Relaxed structures from a DFT study of As on Ga's site at the I1 stacking fault on (0001) in GaN (P63mc)

They can include metastable forms and reference structures, such as a clean host or a free molecule. Learned potentials proposed many of the starting structures, and made any amorphous part.

A guest at one site (AsGa107N108), relaxed in r2SCAN:
216
Lattice="9.551 -5.5143 0 0 11.0286 0 -1.5918 0.9191 23.3344" pbc="T T T"
As 0 0.025 0.018
Ga 3.169 0.014 0.006
Ga 6.322 0.039 0.004
Ga 7.952 2.694 0.017
Ga 6.381 5.528 0.006
Ga 3.229 5.553 0.004
Ga 1.598 8.209 0.017
N 7.964 -2.781 1.929
N 1.587 2.734 1.929
N 0 5.488 1.942
N 3.173 -0.022 1.956
N 6.354 -0.018 1.959
N 4.769 2.74 1.953
N 7.951 2.713 1.965
N 3.196 5.497 1.959
N 6.377 5.492 1.956
N 1.6 8.227 1.965
N 4.781 8.255 1.953
N 0 10.918 2
Ga 4.773 -0.939 2.597
Ga 7.958 -0.94 2.58
Ga 0 1.814 2.568
Ga 3.174 1.823 2.586
Ga 6.352 1.81 2.604
Ga 7.929 4.533 2.623
Ga 1.592 4.575 2.58
Ga 4.777 4.576 2.597
Ga 0 7.316 2.6
Ga 3.199 7.325 2.604
Ga 6.377 7.337 2.586
Ga 1.621 10.048 2.623
N 4.774 -0.939 4.547
N 7.959 -0.941 4.537
N 0 1.808 4.523
N 3.182 1.818 4.54
N 1.592 4.573 4.537
N 4.777 4.575 4.547
N 6.369 7.332 4.54
N 6.363 1.817 4.552
N 7.951 4.567 4.562
N 0 7.33 4.551
N 3.187 7.331 4.552
N 1.599 10.082 4.562
Ga 7.961 -2.779 5.176
Ga 3.188 -0.017 5.192
Ga 6.368 -0.023 5.184
Ga 1.589 2.735 5.176
Ga 4.772 2.738 5.187
Ga 7.957 2.729 5.196
Ga 0 5.489 5.182
Ga 3.183 5.491 5.184
Ga 6.363 5.498 5.192
Ga 1.594 8.243 5.196
Ga 4.779 8.252 5.187
Ga 0 11.004 5.181
N 7.961 -2.774 7.129
N 3.184 -0.014 7.14
N 6.368 -0.017 7.136
N 1.59 2.741 7.129
N 4.774 2.742 7.137
N 7.959 2.74 7.143
N 0 5.497 7.134
N 3.183 5.498 7.136
N 6.366 5.501 7.14
N 1.592 8.254 7.143
N 4.777 8.256 7.138
N 0 11.013 7.132
Ga 4.776 -0.934 7.778
Ga 7.96 -0.936 7.774
Ga 0 1.823 7.774
Ga 3.182 1.825 7.776
Ga 6.365 1.822 7.778
Ga 1.591 4.579 7.774
Ga 4.774 4.581 7.778
Ga 7.959 4.581 7.776
Ga 0 7.334 7.78
Ga 3.185 7.336 7.778
Ga 6.369 7.339 7.777
Ga 1.591 10.095 7.776
N 4.775 -0.928 9.728
N 7.959 -0.929 9.726
N 0 1.829 9.725
N 3.183 1.83 9.727
N 6.367 1.829 9.728
N 1.592 4.585 9.725
N 4.776 4.587 9.728
N 7.959 4.587 9.726
N -0.001 7.342 9.729
N 3.184 7.343 9.728
N 6.368 7.344 9.727
N 1.591 10.101 9.727
Ga 7.96 -2.766 10.366
Ga 3.183 -0.008 10.364
Ga 6.367 -0.009 10.365
Ga 1.591 2.749 10.366
Ga 4.775 2.749 10.366
Ga 7.959 2.75 10.365
Ga 0 5.505 10.365
Ga 3.183 5.506 10.365
Ga 6.368 5.506 10.365
Ga 1.591 8.263 10.365
Ga 4.776 8.263 10.366
Ga 0 11.02 10.365
N 7.959 -2.76 12.318
N 3.183 -0.002 12.316
N 6.367 -0.002 12.317
N 1.592 2.754 12.318
N 4.776 2.756 12.318
N 7.959 2.757 12.317
N 0.001 5.512 12.317
N 3.184 5.512 12.316
N 6.368 5.512 12.318
N 1.591 8.271 12.317
N 4.775 8.269 12.319
N -0.001 11.026 12.318
Ga 6.367 -1.839 12.96
Ga 1.591 0.916 12.96
Ga 4.774 0.919 12.959
Ga 7.959 0.919 12.957
Ga 0 3.675 12.96
Ga 3.184 3.675 12.96
Ga 6.367 3.675 12.963
Ga 1.593 6.433 12.959
Ga 4.776 6.43 12.96
Ga 7.959 6.431 12.962
Ga -0.001 9.19 12.963
Ga 3.182 9.19 12.959
N 7.959 -4.591 14.913
N 3.181 -1.832 14.909
N 6.365 -1.833 14.91
N 1.59 0.92 14.91
N 4.772 0.926 14.909
N 7.959 0.927 14.905
N 0.002 3.681 14.91
N 3.186 3.682 14.909
N 6.368 3.682 14.915
N 1.595 6.441 14.909
N 4.777 6.434 14.91
N -0.001 9.196 14.915
Ga 4.771 -2.755 15.544
Ga 7.959 -2.752 15.548
Ga 6.366 0.01 15.542
Ga 1.596 2.759 15.544
Ga 0 5.525 15.542
Ga -0.002 0.006 15.557
Ga 3.183 0.005 15.553
Ga 4.776 2.763 15.553
Ga 7.959 2.762 15.555
Ga 3.184 5.519 15.553
Ga 6.369 5.52 15.557
Ga 1.591 8.278 15.553
N 7.959 -2.741 17.497
N -0.005 0.012 17.512
N 3.182 0.01 17.505
N 6.365 0.022 17.487
N 1.603 2.76 17.49
N 4.778 2.771 17.505
N 7.959 2.767 17.508
N 0.002 5.536 17.487
N 3.185 5.524 17.505
N 6.371 5.526 17.512
N 1.589 8.285 17.505
N 4.764 8.274 17.49
Ga 3.183 -1.828 18.144
Ga 6.351 -1.817 18.111
Ga 1.59 0.929 18.146
Ga 4.775 0.932 18.145
Ga 7.959 0.925 18.145
Ga 0.016 3.697 18.111
Ga 3.184 3.686 18.144
Ga 6.369 3.686 18.148
Ga 1.592 6.446 18.145
Ga 4.777 6.443 18.146
Ga -0.002 9.2 18.148
Ga 7.959 -4.572 18.152
N 6.324 -1.802 20.035
N 0.043 3.712 20.035
N 7.959 -4.55 20.119
N 3.181 -1.824 20.097
N 1.581 0.927 20.108
N 4.767 0.939 20.094
N 7.959 0.925 20.097
N 3.186 3.691 20.097
N 6.372 3.69 20.106
N 4.786 6.441 20.108
N 1.599 6.454 20.094
N -0.005 9.204 20.106
Ga 4.781 -2.74 20.727
Ga 7.959 -2.649 20.673
Ga -0.014 0.013 20.731
Ga 3.182 0.014 20.736
Ga 6.362 0.01 20.746
Ga 1.586 2.774 20.727
Ga 4.771 2.771 20.738
Ga 7.959 2.757 20.741
Ga 0.005 5.524 20.746
Ga 3.185 5.528 20.736
Ga 6.381 5.527 20.731
Ga 1.596 8.285 20.738
N 7.959 -2.182 22.458
N 4.791 -2.748 22.687
N 3.155 0.015 22.693
N 6.298 0.101 22.693
N 7.959 2.748 22.696
N 1.576 2.766 22.687
N 4.746 2.782 22.691
N 3.211 5.529 22.693
N 6.396 5.454 22.726
N 0.069 5.615 22.693
N 1.621 8.297 22.691
N -0.029 10.968 22.726
Ga 3.199 -1.822 23.331
Ga 6.362 -1.753 23.295
Ga 7.959 0.899 23.311
Ga 3.168 3.693 23.331
Ga 0.005 3.761 23.295

A guest at one site (AsGa107N108), relaxed in r2SCAN:
216
Lattice="9.551 -5.5143 0 0 11.0286 0 -1.5918 0.9191 23.3344" pbc="T T T"
Ga 7.955 -2.778 0.008
Ga 6.357 -0.06 0.007
Ga 3.242 0.024 0.02
Ga 9.53 0.004 -0.001
Ga 1.644 2.793 0.02
Ga 3.128 5.533 0.007
As 9.53 5.5 0.021
Ga 4.77 8.249 -0.001
Ga 1.574 8.276 0.008
N 4.799 2.769 1.944
N 7.978 2.772 1.932
N 6.391 5.521 1.932
N 4.794 -2.755 1.955
N 7.984 -2.756 1.958
N 3.227 0.014 1.967
N 6.39 -0.003 1.962
N 0.097 0.054 2.002
N 1.627 2.785 1.967
N 0.013 5.527 1.955
N 3.194 5.533 1.962
N 1.607 8.29 1.958
Ga 6.386 -3.678 2.588
Ga 1.661 -0.915 2.625
Ga 4.808 -0.919 2.606
Ga 7.978 -0.912 2.599
Ga 6.387 1.846 2.582
Ga 0.04 1.894 2.625
Ga 3.216 1.855 2.603
Ga 1.609 4.621 2.606
Ga 4.794 4.605 2.582
Ga 7.981 4.606 2.57
Ga 0.009 7.367 2.588
Ga 3.201 7.363 2.599
N 6.387 -3.669 4.543
N 7.979 -0.912 4.55
N 6.387 1.848 4.539
N 4.795 4.605 4.539
N 7.986 4.609 4.525
N 0.018 7.363 4.543
N 3.201 7.363 4.55
N 1.621 -0.913 4.564
N 4.797 -0.913 4.555
N 3.204 1.848 4.553
N 0.021 1.858 4.564
N 1.609 4.608 4.555
Ga 4.795 -2.752 5.19
Ga 7.972 -2.747 5.194
Ga 0.022 0.011 5.183
Ga 3.21 0.011 5.198
Ga 6.388 0.011 5.187
Ga 1.617 2.772 5.198
Ga 4.798 2.768 5.184
Ga 7.978 2.769 5.178
Ga 0.016 5.525 5.189
Ga 3.205 5.524 5.187
Ga 6.389 5.522 5.178
Ga 1.609 8.275 5.194
N 4.79 -2.752 7.14
N 7.971 -2.751 7.142
N 0.014 0.007 7.135
N 3.2 0.008 7.145
N 6.382 0.008 7.138
N 1.608 2.765 7.145
N 4.791 2.764 7.136
N 7.973 2.766 7.131
N 0.013 5.522 7.14
N 3.199 5.521 7.138
N 6.384 5.52 7.131
N 1.605 8.276 7.142
Ga 6.381 -3.673 7.779
Ga 1.605 -0.913 7.778
Ga 4.792 -0.914 7.78
Ga 7.972 -0.912 7.78
Ga 0.014 1.844 7.778
Ga 3.2 1.846 7.782
Ga 6.382 1.846 7.776
Ga 1.606 4.604 7.78
Ga 4.791 4.602 7.776
Ga 7.974 4.602 7.776
Ga 0.011 7.359 7.779
Ga 3.198 7.358 7.78
N 6.376 -3.674 9.73
N 1.6 -0.915 9.729
N 4.785 -0.916 9.73
N 7.968 -0.916 9.73
N 0.008 1.841 9.729
N 3.193 1.842 9.731
N 6.377 1.842 9.727
N 1.601 4.599 9.73
N 4.785 4.599 9.728
N 7.968 4.598 9.727
N 0.007 7.356 9.729
N 3.193 7.356 9.73
Ga 4.784 -2.754 10.368
Ga 7.967 -2.755 10.367
Ga 0.008 0.003 10.368
Ga 3.191 0.003 10.367
Ga 6.376 0.003 10.367
Ga 1.599 2.76 10.367
Ga 4.785 2.76 10.367
Ga 7.967 2.76 10.368
Ga 0.008 5.517 10.368
Ga 3.192 5.517 10.367
Ga 6.376 5.517 10.368
Ga 1.599 8.274 10.366
N 4.779 -2.757 12.321
N 7.963 -2.758 12.32
N 0.003 0 12.32
N 3.185 0 12.32
N 6.37 0 12.319
N 1.593 2.756 12.32
N 4.779 2.756 12.319
N 7.963 2.757 12.32
N 0.002 5.513 12.32
N 3.186 5.514 12.319
N 6.371 5.514 12.32
N 1.594 8.271 12.318
Ga 7.962 -4.595 12.964
Ga 3.184 -1.838 12.962
Ga 6.371 -1.838 12.962
Ga 1.593 0.919 12.965
Ga 4.777 0.917 12.961
Ga 7.961 0.917 12.962
Ga 0.002 3.675 12.965
Ga 3.184 3.675 12.959
Ga 6.37 3.675 12.962
Ga 1.592 6.434 12.961
Ga 4.777 6.433 12.962
Ga 0.003 9.191 12.962
N 6.368 -1.841 14.912
N 1.587 0.916 14.917
N 4.772 0.911 14.911
N 7.956 0.913 14.912
N -0.003 3.671 14.917
N 3.178 3.671 14.907
N 6.365 3.671 14.912
N 1.585 6.432 14.911
N 4.771 6.431 14.912
N 7.957 6.43 14.915
N -0.001 9.19 14.912
N 3.178 9.188 14.911
Ga 4.773 -2.755 15.546
Ga 4.768 2.75 15.545
Ga 7.961 2.751 15.546
Ga 3.175 5.508 15.545
Ga 7.956 -2.762 15.559
Ga 3.179 -0.004 15.556
Ga 6.364 -0.004 15.555
Ga 1.589 2.753 15.557
Ga -0.004 5.509 15.556
Ga 6.363 5.51 15.55
Ga 1.588 8.268 15.555
Ga -0.005 11.026 15.559
N 4.769 -2.75 17.492
N 7.952 -2.768 17.514
N 3.172 -0.006 17.507
N 6.36 -0.007 17.508
N 4.759 2.743 17.49
N 7.963 2.745 17.492
N 1.584 2.751 17.51
N -0.01 5.504 17.507
N 3.165 5.504 17.49
N 6.354 5.505 17.5
N 1.583 8.266 17.508
N -0.012 11.025 17.514
Ga 6.36 -1.846 18.149
Ga 4.766 0.911 18.147
Ga 7.952 0.912 18.146
Ga 3.179 3.672 18.147
Ga 6.358 3.651 18.113
Ga 1.582 6.426 18.147
Ga 4.75 6.436 18.113
Ga -0.008 9.186 18.149
Ga 3.176 9.185 18.146
Ga 1.583 0.915 18.151
Ga -0.006 3.668 18.151
Ga 7.94 6.421 18.155
N 6.359 3.62 20.038
N 4.724 6.452 20.038
N 6.367 -1.853 20.11
N 1.579 0.915 20.109
N 4.763 0.901 20.096
N 7.949 0.909 20.099
N -0.008 3.664 20.109
N 3.18 3.672 20.099
N 1.571 6.429 20.096
N 7.921 6.41 20.122
N -0.011 9.195 20.11
N 3.171 9.184 20.099
Ga 7.956 -2.777 20.733
Ga 3.175 -0.012 20.74
Ga 6.357 -0.009 20.738
Ga 4.771 2.746 20.748
Ga 1.593 2.756 20.744
Ga 7.942 2.752 20.729
Ga -0.013 5.51 20.74
Ga 3.174 5.513 20.748
Ga 6.275 5.459 20.675
Ga 1.58 8.265 20.738
Ga 4.764 8.257 20.729
Ga -0.017 11.033 20.733
N 5.871 5.226 22.461
N 3.177 -0.039 22.693
N 6.37 -0.033 22.695
N 0.039 0.054 22.729
N 4.724 2.646 22.696
N -1.525 2.761 22.729
N 1.601 2.761 22.698
N 7.945 2.765 22.689
N -0.035 5.526 22.693
N 3.063 5.522 22.696
N 1.566 8.287 22.695
N 4.777 8.252 22.689
Ga 6.297 3.628 23.297
Ga 3.202 3.685 23.313
Ga 4.7 6.394 23.297

A guest at one site (AsGa107N108), relaxed in r2SCAN:
216
Lattice="9.551 -5.5143 0 0 11.0286 0 -1.5918 0.9191 23.3344" pbc="T T T"
Ga 7.954 -2.766 -0.002
Ga 3.18 0.006 -0.002
Ga 1.597 2.748 -0.002
Ga 4.776 2.756 -0.001
Ga 7.967 2.754 -0.002
Ga 0 5.511 -0.001
Ga 6.37 5.52 -0.002
Ga 1.583 8.268 -0.002
Ga 4.774 8.27 -0.001
As 0 11.027 0.018
N 7.971 -2.764 1.94
N 3.173 -0.01 1.94
N 6.367 -0.002 1.937
N 1.58 2.75 1.94
N 4.768 2.751 1.945
N 7.957 2.768 1.94
N 0 5.52 1.945
N 3.183 5.512 1.937
N 6.378 5.505 1.94
N 1.593 8.282 1.94
N 4.782 8.265 1.945
Ga 4.777 -0.922 2.594
Ga 7.959 -0.92 2.594
Ga 3.172 1.83 2.602
Ga 6.366 1.835 2.594
Ga 1.592 4.595 2.594
Ga 4.774 4.593 2.594
Ga 3.185 7.35 2.594
Ga 6.378 7.344 2.602
Ga 0 7.363 2.602
Ga 0 1.87 2.696
Ga 7.93 4.576 2.696
Ga 1.621 10.091 2.696
N 0 11.027 2.723
N 4.791 -0.923 4.54
N 7.953 -0.906 4.54
N 3.18 1.834 4.55
N 6.357 1.824 4.54
N 1.598 4.608 4.54
N 4.76 4.591 4.54
N 3.193 7.338 4.54
N 6.371 7.348 4.55
N 0 7.355 4.55
N 0 1.947 4.642
N 7.863 4.538 4.642
N 1.688 10.052 4.642
Ga 0 11.027 4.988
Ga 7.944 -2.733 5.225
Ga 3.214 -0.002 5.225
Ga 6.367 -0.002 5.189
Ga 7.944 2.729 5.225
Ga 1.607 2.782 5.225
Ga 4.775 2.755 5.185
Ga 0 5.512 5.185
Ga 3.183 5.512 5.189
Ga 6.337 5.512 5.225
Ga 1.607 8.243 5.225
Ga 4.775 8.27 5.185
N 6.367 -0.002 7.142
N 4.78 2.758 7.138
N 0 5.507 7.138
N 3.183 5.512 7.142
N 4.771 8.272 7.138
N 0 11.027 7.073
N 7.943 -2.75 7.167
N 3.199 0.007 7.167
N 7.959 2.737 7.167
N 1.607 2.764 7.167
N 6.351 5.521 7.167
N 1.592 8.251 7.167
Ga 0 1.816 7.742
Ga 7.976 4.603 7.742
Ga 1.574 10.118 7.742
Ga 4.779 -0.923 7.788
Ga 7.959 -0.917 7.788
Ga 3.192 1.841 7.792
Ga 6.364 1.834 7.788
Ga 1.592 4.597 7.788
Ga 4.772 4.592 7.788
Ga 0 7.341 7.792
Ga 3.187 7.348 7.788
Ga 6.359 7.355 7.793
N 4.779 -0.924 9.738
N 7.96 -0.917 9.739
N 0 1.834 9.714
N 3.186 1.838 9.741
N 6.363 1.835 9.738
N 1.591 4.598 9.738
N 4.772 4.59 9.739
N 7.96 4.594 9.714
N 0 7.348 9.741
N 3.188 7.349 9.738
N 6.365 7.352 9.742
N 1.59 10.108 9.714
Ga 0 11.027 10.347
Ga 7.964 -2.761 10.356
Ga 3.179 -0.005 10.355
Ga 6.367 -0.002 10.369
Ga 1.586 2.753 10.355
Ga 4.774 2.754 10.371
Ga 7.958 2.761 10.355
Ga 0 5.514 10.371
Ga 3.183 5.512 10.369
Ga 6.372 5.509 10.356
Ga 1.592 8.275 10.355
Ga 4.776 8.269 10.372
N 7.961 -2.759 12.316
N 3.183 -0.003 12.314
N 6.367 -0.002 12.323
N 1.59 2.755 12.315
N 4.775 2.755 12.324
N 7.958 2.756 12.315
N 0 5.513 12.324
N 3.183 5.512 12.323
N 6.368 5.511 12.316
N 1.593 8.271 12.314
N 4.775 8.269 12.325
N 0 11.026 12.31
Ga 1.591 0.917 12.946
Ga 7.96 6.431 12.947
Ga 0 9.189 12.946
Ga 6.369 -1.84 12.952
Ga 4.773 0.915 12.953
Ga 7.959 0.919 12.952
Ga 0 3.674 12.952
Ga 3.181 3.673 12.952
Ga 6.368 3.674 12.952
Ga 1.592 6.434 12.953
Ga 4.776 6.43 12.952
Ga 3.182 9.189 12.952
N 6.366 -1.838 14.907
N 1.594 0.917 14.903
N 4.774 0.916 14.907
N 7.959 0.917 14.906
N 0.001 3.676 14.906
N 3.184 3.675 14.906
N 6.366 3.672 14.906
N 1.592 6.432 14.907
N 4.773 6.431 14.907
N 7.959 6.431 14.905
N 0.001 9.187 14.903
N 3.182 9.189 14.906
Ga 7.959 -2.756 15.531
Ga 3.184 -0.003 15.538
Ga 6.367 0 15.538
Ga 1.593 2.755 15.534
Ga 4.773 2.754 15.538
Ga 7.96 2.754 15.534
Ga 0 5.515 15.538
Ga 3.181 5.512 15.538
Ga 6.365 5.51 15.531
Ga 1.593 8.269 15.538
Ga 4.774 8.27 15.534
Ga 0.003 11.025 15.529
N 7.959 -2.752 17.486
N 3.187 -0.003 17.494
N 6.366 0.002 17.494
N 1.595 2.757 17.488
N 4.772 2.753 17.493
N 7.959 2.752 17.488
N 0 5.516 17.493
N 3.18 5.511 17.494
N 6.361 5.509 17.486
N 1.594 8.267 17.494
N 4.772 8.271 17.488
N 0.006 11.023 17.484
Ga 6.361 -1.836 18.116
Ga 1.598 0.92 18.116
Ga 4.775 0.917 18.133
Ga 7.959 0.916 18.13
Ga 0.006 3.678 18.116
Ga 3.184 3.675 18.13
Ga 6.367 3.667 18.116
Ga 1.591 6.432 18.133
Ga 4.769 6.435 18.116
Ga 7.959 6.431 18.088
Ga 0 9.182 18.116
Ga 3.182 9.189 18.13
N 7.959 6.431 20.034
N 6.359 -1.837 20.071
N 1.598 0.923 20.071
N 4.775 0.917 20.091
N 7.959 0.915 20.087
N 0.008 3.677 20.071
N 3.185 3.675 20.087
N 6.369 3.666 20.071
N 1.592 6.431 20.091
N 4.769 6.437 20.071
N -0.002 9.18 20.071
N 3.182 9.19 20.087
Ga 7.959 -2.759 20.646
Ga 6.367 5.512 20.646
Ga -0.001 11.027 20.647
Ga 3.181 -0.002 20.724
Ga 6.368 -0.004 20.724
Ga 1.593 2.756 20.72
Ga 4.776 2.757 20.724
Ga 7.959 2.753 20.72
Ga -0.001 5.511 20.724
Ga 3.185 5.513 20.724
Ga 1.59 8.271 20.724
Ga 4.774 8.27 20.72
N 7.959 -2.806 22.598
N 6.407 5.536 22.598
N -0.041 11.05 22.599
N 3.17 0 22.68
N 6.372 -0.015 22.68
N 1.59 2.754 22.677
N 4.784 2.766 22.68
N 7.959 2.757 22.677
N -0.005 5.499 22.68
N 3.197 5.515 22.68
N 1.583 8.28 22.68
N 4.777 8.269 22.677
Ga 4.775 0.917 23.327
Ga 1.592 6.431 23.327
